Relaxed structures from a DFT study of Mo(CH3NCH2) adsorbed on Si-terminated Mo3Si(110)

They can include metastable forms and reference structures, such as a clean host or a free molecule. Learned potentials proposed many of the starting structures, and made any amorphous part.

A slab (C2H5Mo49NSi24), relaxed in rev-vdW-DF2 with the first 32 atoms held:
81
Lattice="11.9807 0 0 -3.9936 11.2955 0 0 0 25" pbc="T T F"
Si 5.99 0 6
Si 9.984 1.412 6
Si 1.997 2.824 6
Si 5.99 4.236 6
Si -1.997 5.648 6
Si 1.997 7.06 6
Si 5.99 8.472 6
Si -1.997 9.884 6
Mo 0.499 0.706 6.865
Mo 3.494 0.706 6.865
Mo -0.499 3.53 6.865
Mo 8.486 3.53 6.865
Mo 4.493 6.354 6.865
Mo 7.488 6.354 6.865
Mo 0.499 9.178 6.865
Mo 3.494 9.178 6.865
Mo 7.987 0.706 7.729
Mo 5.99 2.118 7.729
Mo 3.994 3.53 7.729
Mo 1.997 4.942 7.729
Mo 0 6.354 7.729
Mo -1.997 7.766 7.729
Mo 7.987 9.178 7.729
Mo 5.99 10.589 7.729
Mo 1.498 2.118 8.594
Mo 10.483 2.118 8.594
Mo 6.489 4.942 8.594
Mo 9.485 4.942 8.594
Mo 2.496 7.766 8.594
Mo 5.491 7.766 8.594
Mo -1.498 10.589 8.594
Mo 1.498 10.589 8.594
Si 0.013 -0.001 9.445
Si 3.987 1.393 9.439
Si 7.979 2.836 9.438
Si 0 4.236 9.447
Si 4.002 5.652 9.432
Si 7.97 7.046 9.44
Si -0.003 8.475 9.418
Si 3.972 9.863 9.45
Mo 9.461 0.672 10.251
Mo 5.428 3.439 10.314
Mo 2.564 3.605 10.326
Mo -1.447 6.444 10.322
Mo -2.571 9.086 10.314
Mo 6.549 0.75 10.369
Mo 1.445 6.274 10.354
Mo 6.502 9.251 10.352
Mo 3.994 7.721 11.136
Mo 1.925 9.153 11.11
Mo 1.992 0.709 11.166
Mo 0.014 2.132 11.163
Mo 9.993 3.544 11.16
Mo 7.993 4.946 11.158
Mo 5.984 6.349 11.174
Mo -0.032 10.57 11.155
Mo 4.434 10.498 12.05
Mo 4.475 2.004 12.111
Mo 7.565 2.18 12.066
Mo 0.457 4.88 12.118
Mo 3.553 4.987 12.103
Mo 8.408 7.707 12.11
Mo -0.471 7.838 12.099
Mo 7.487 10.638 12.086
Si 9.938 1.343 12.685
Si 2.063 2.882 12.697
Si 5.954 4.139 12.68
Si -1.96 5.721 12.691
Si -2.077 9.816 12.689
Si 1.964 7.016 12.762
Si 2.041 11.253 12.827
Si 5.997 8.477 12.871
Mo 3.41 9.01 13.581
H 5.317 6.185 14.643
N 5.21 8.29 14.555
H 5.437 10.351 15.148
C 4.776 9.481 15.221
C 5.289 7.043 15.329
H 6.203 7.044 15.947
H 4.413 6.943 15.987
H 4.39 9.299 16.232

A slab (C2H5Mo49NSi24), relaxed in rev-vdW-DF2 with the first 32 atoms held:
81
Lattice="11.9807 0 0 -3.9936 11.2955 0 0 0 25" pbc="T T F"
Si 5.99 0 6
Si 9.984 1.412 6
Si 1.997 2.824 6
Si 5.99 4.236 6
Si -1.997 5.648 6
Si 1.997 7.06 6
Si 5.99 8.472 6
Si -1.997 9.884 6
Mo 0.499 0.706 6.865
Mo 3.494 0.706 6.865
Mo -0.499 3.53 6.865
Mo 8.486 3.53 6.865
Mo 4.493 6.354 6.865
Mo 7.488 6.354 6.865
Mo 0.499 9.178 6.865
Mo 3.494 9.178 6.865
Mo 7.987 0.706 7.729
Mo 5.99 2.118 7.729
Mo 3.994 3.53 7.729
Mo 1.997 4.942 7.729
Mo 0 6.354 7.729
Mo -1.997 7.766 7.729
Mo 7.987 9.178 7.729
Mo 5.99 10.589 7.729
Mo 1.498 2.118 8.594
Mo 10.483 2.118 8.594
Mo 6.489 4.942 8.594
Mo 9.485 4.942 8.594
Mo 2.496 7.766 8.594
Mo 5.491 7.766 8.594
Mo -1.498 10.589 8.594
Mo 1.498 10.589 8.594
Si 0.001 0.001 9.445
Si 3.999 1.397 9.444
Si 7.992 2.846 9.439
Si -0.014 4.238 9.442
Si 3.999 5.661 9.434
Si 7.993 7.056 9.419
Si 0.02 8.484 9.443
Si 3.986 9.883 9.425
Mo 9.414 0.634 10.319
Mo 6.548 0.805 10.314
Mo 2.518 3.56 10.259
Mo -1.427 6.446 10.315
Mo -2.544 9.088 10.325
Mo 5.418 3.488 10.359
Mo 1.478 6.271 10.363
Mo 6.549 9.259 10.356
Mo 6.034 6.372 11.091
Mo 4.014 7.807 11.099
Mo 1.989 0.688 11.16
Mo -0.014 2.102 11.16
Mo 9.99 3.53 11.162
Mo 8.01 4.96 11.152
Mo 2.014 9.201 11.162
Mo 0.001 10.591 11.165
Mo 4.434 2.08 12.088
Mo 7.504 2.228 12.113
Mo 0.467 4.863 12.082
Mo 3.555 5.025 12.053
Mo 8.444 7.697 12.108
Mo -0.406 7.817 12.113
Mo 4.444 10.54 12.099
Mo 7.532 10.656 12.111
Si 6.033 0.093 12.688
Si 9.916 1.357 12.694
Si 2.039 2.886 12.686
Si -1.93 5.719 12.69
Si -2.029 9.801 12.696
Si 5.952 4.292 12.785
Si 2.061 7.02 12.782
Si 6 8.501 12.769
Mo 4.683 6.475 13.676
C 5.143 5.458 15.592
N 4.06 6.311 15.567
H 4.976 4.385 15.77
H 1.998 6.599 15.797
H 2.531 4.895 15.948
H 6.107 5.848 15.943
C 2.797 5.946 16.175
H 2.864 6.055 17.27

A slab (C2H5Mo49NSi24), relaxed in rev-vdW-DF2 with the first 32 atoms held:
81
Lattice="11.9807 0 0 -3.9936 11.2955 0 0 0 25" pbc="T T F"
Si 5.99 0 6
Si 9.984 1.412 6
Si 1.997 2.824 6
Si 5.99 4.236 6
Si -1.997 5.648 6
Si 1.997 7.06 6
Si 5.99 8.472 6
Si -1.997 9.884 6
Mo 0.499 0.706 6.865
Mo 3.494 0.706 6.865
Mo -0.499 3.53 6.865
Mo 8.486 3.53 6.865
Mo 4.493 6.354 6.865
Mo 7.488 6.354 6.865
Mo 0.499 9.178 6.865
Mo 3.494 9.178 6.865
Mo 7.987 0.706 7.729
Mo 5.99 2.118 7.729
Mo 3.994 3.53 7.729
Mo 1.997 4.942 7.729
Mo 0 6.354 7.729
Mo -1.997 7.766 7.729
Mo 7.987 9.178 7.729
Mo 5.99 10.589 7.729
Mo 1.498 2.118 8.594
Mo 10.483 2.118 8.594
Mo 6.489 4.942 8.594
Mo 9.485 4.942 8.594
Mo 2.496 7.766 8.594
Mo 5.491 7.766 8.594
Mo -1.498 10.589 8.594
Mo 1.498 10.589 8.594
Si 0.018 0.005 9.439
Si 3.987 1.413 9.417
Si 7.989 2.825 9.438
Si 0.004 4.236 9.433
Si 3.996 5.667 9.442
Si 7.981 7.063 9.438
Si 0.003 8.471 9.449
Si 3.972 9.871 9.444
Mo 9.426 0.617 10.313
Mo 5.436 3.445 10.314
Mo 2.563 3.614 10.304
Mo -1.458 6.423 10.292
Mo 6.544 9.258 10.307
Mo 6.53 0.78 10.352
Mo 1.415 6.312 10.372
Mo -2.503 9.09 10.373
Mo -0.006 2.115 11.147
Mo 9.976 3.525 11.147
Mo -0.004 10.607 11.078
Mo 2.009 0.747 11.151
Mo 7.987 4.94 11.152
Mo 5.988 6.347 11.155
Mo 4.007 7.786 11.162
Mo 1.992 9.179 11.174
Mo 0.41 4.825 12.034
Mo 4.435 2.059 12.113
Mo 7.564 2.22 12.093
Mo 3.541 4.99 12.084
Mo 8.434 7.661 12.079
Mo 4.457 10.536 12.106
Mo 7.522 10.653 12.091
Mo -0.384 7.916 12.211
Si 9.94 1.348 12.687
Si 2.038 2.9 12.697
Si 5.944 4.168 12.687
Si -1.925 5.728 12.696
Si 6.049 8.539 12.689
Si 6.09 0.117 12.784
Si 2.088 6.985 12.791
Si -2.112 9.923 12.788
Mo 0.215 10.013 13.579
N 0.128 8.059 14.341
C 1.45 7.428 14.56
H 1.33 6.492 15.139
H 2.143 8.088 15.122
H -1.761 8.28 15.279
C -0.784 7.814 15.468
H -0.941 6.729 15.605
H -0.36 8.218 16.407

A slab (C2H5Mo49NSi24), relaxed in rev-vdW-DF2 with the first 32 atoms held:
81
Lattice="11.9807 0 0 -3.9936 11.2955 0 0 0 25" pbc="T T F"
Si 5.99 0 6
Si 9.984 1.412 6
Si 1.997 2.824 6
Si 5.99 4.236 6
Si -1.997 5.648 6
Si 1.997 7.06 6
Si 5.99 8.472 6
Si -1.997 9.884 6
Mo 0.499 0.706 6.865
Mo 3.494 0.706 6.865
Mo -0.499 3.53 6.865
Mo 8.486 3.53 6.865
Mo 4.493 6.354 6.865
Mo 7.488 6.354 6.865
Mo 0.499 9.178 6.865
Mo 3.494 9.178 6.865
Mo 7.987 0.706 7.729
Mo 5.99 2.118 7.729
Mo 3.994 3.53 7.729
Mo 1.997 4.942 7.729
Mo 0 6.354 7.729
Mo -1.997 7.766 7.729
Mo 7.987 9.178 7.729
Mo 5.99 10.589 7.729
Mo 1.498 2.118 8.594
Mo 10.483 2.118 8.594
Mo 6.489 4.942 8.594
Mo 9.485 4.942 8.594
Mo 2.496 7.766 8.594
Mo 5.491 7.766 8.594
Mo -1.498 10.589 8.594
Mo 1.498 10.589 8.594
Si 11.972 0.004 9.45
Si 3.992 1.414 9.444
Si 7.989 2.817 9.41
Si -0.015 4.225 9.436
Si 4.004 5.659 9.438
Si 7.975 7.04 9.45
Si 0.013 8.466 9.44
Si 3.985 9.863 9.438
Mo 9.418 0.617 10.304
Mo 6.549 0.791 10.322
Mo 2.542 3.621 10.324
Mo 1.432 6.265 10.314
Mo -2.524 9.136 10.257
Mo 5.434 3.456 10.356
Mo -1.477 6.426 10.367
Mo 6.549 9.213 10.374
Mo 9.979 3.494 11.145
Mo 7.999 4.866 11.069
Mo 2.009 0.722 11.161
Mo 0.006 2.114 11.162
Mo 5.972 6.331 11.159
Mo 3.99 7.747 11.158
Mo 2.002 9.181 11.157
Mo 0.011 10.6 11.158
Mo 4.445 2.055 12.117
Mo 7.546 2.185 12.102
Mo 0.399 4.892 12.111
Mo 3.516 5.008 12.103
Mo 8.4 7.672 12.075
Mo -0.465 7.858 12.067
Mo 4.456 10.516 12.071
Mo 7.545 10.635 12.068
Si 6.049 0.063 12.69
Si 9.943 1.321 12.687
Si 2.027 2.909 12.695
Si 1.929 6.994 12.688
Si -2.049 9.813 12.683
Si 5.957 4.198 12.76
Si 9.92 5.66 12.817
Si 5.986 8.478 12.894
Mo 7.438 6.067 13.626
C 5.699 8.088 14.786
H 4.615 7.946 14.975
N 6.442 6.88 15.1
H 6.043 8.946 15.399
C 6.19 6.305 16.409
H 6.76 5.371 16.538
H 5.115 6.078 16.534
H 6.49 7.007 17.209

A slab (C2H5Mo49NSi24), relaxed in rev-vdW-DF2 with the first 32 atoms held:
81
Lattice="11.9807 0 0 -3.9936 11.2955 0 0 0 25" pbc="T T F"
Si 5.99 0 6
Si 9.984 1.412 6
Si 1.997 2.824 6
Si 5.99 4.236 6
Si -1.997 5.648 6
Si 1.997 7.06 6
Si 5.99 8.472 6
Si -1.997 9.884 6
Mo 0.499 0.706 6.865
Mo 3.494 0.706 6.865
Mo -0.499 3.53 6.865
Mo 8.486 3.53 6.865
Mo 4.493 6.354 6.865
Mo 7.488 6.354 6.865
Mo 0.499 9.178 6.865
Mo 3.494 9.178 6.865
Mo 7.987 0.706 7.729
Mo 5.99 2.118 7.729
Mo 3.994 3.53 7.729
Mo 1.997 4.942 7.729
Mo 0 6.354 7.729
Mo -1.997 7.766 7.729
Mo 7.987 9.178 7.729
Mo 5.99 10.589 7.729
Mo 1.498 2.118 8.594
Mo 10.483 2.118 8.594
Mo 6.489 4.942 8.594
Mo 9.485 4.942 8.594
Mo 2.496 7.766 8.594
Mo 5.491 7.766 8.594
Mo -1.498 10.589 8.594
Mo 1.498 10.589 8.594
Si 0.007 0.013 9.438
Si 3.977 1.397 9.438
Si 7.98 2.824 9.41
Si -0.014 4.218 9.45
Si 4 5.641 9.45
Si 7.982 7.042 9.436
Si -0.009 8.482 9.44
Si 3.996 9.882 9.444
Mo 6.55 0.79 10.322
Mo 5.43 3.437 10.304
Mo 1.468 6.313 10.258
Mo -2.558 9.086 10.314
Mo 6.56 9.251 10.324
Mo 9.434 0.627 10.355
Mo 2.51 3.597 10.373
Mo -1.437 6.397 10.367
Mo 9.909 3.516 11.069
Mo 7.956 4.925 11.145
Mo 1.98 0.696 11.158
Mo -0.015 2.093 11.158
Mo 5.984 6.358 11.162
Mo 4.005 7.782 11.161
Mo 2.003 9.191 11.159
Mo 0.002 10.596 11.157
Mo 4.435 2.059 12.071
Mo 7.531 2.195 12.102
Mo 0.439 4.828 12.076
Mo 3.518 5.01 12.068
Mo 8.473 7.654 12.111
Mo -0.424 7.829 12.067
Mo 4.449 10.524 12.117
Mo 7.543 10.632 12.104
Si 6.031 0.076 12.69
Si 5.918 4.167 12.687
Si 1.948 6.987 12.683
Si 6.061 8.529 12.695
Si -2.036 9.798 12.688
Si 9.959 1.368 12.759
Si -1.963 5.592 12.817
Si 2.005 2.822 12.894
Mo -0.754 3.385 13.626
C 1.731 2.416 14.785
H 1.96 1.346 14.971
N 0.343 2.71 15.097
H 2.423 3.025 15.4
C -0.119 2.266 16.4
H 0.025 1.175 16.513
H 10.79 2.489 16.527
H 0.439 2.775 17.208
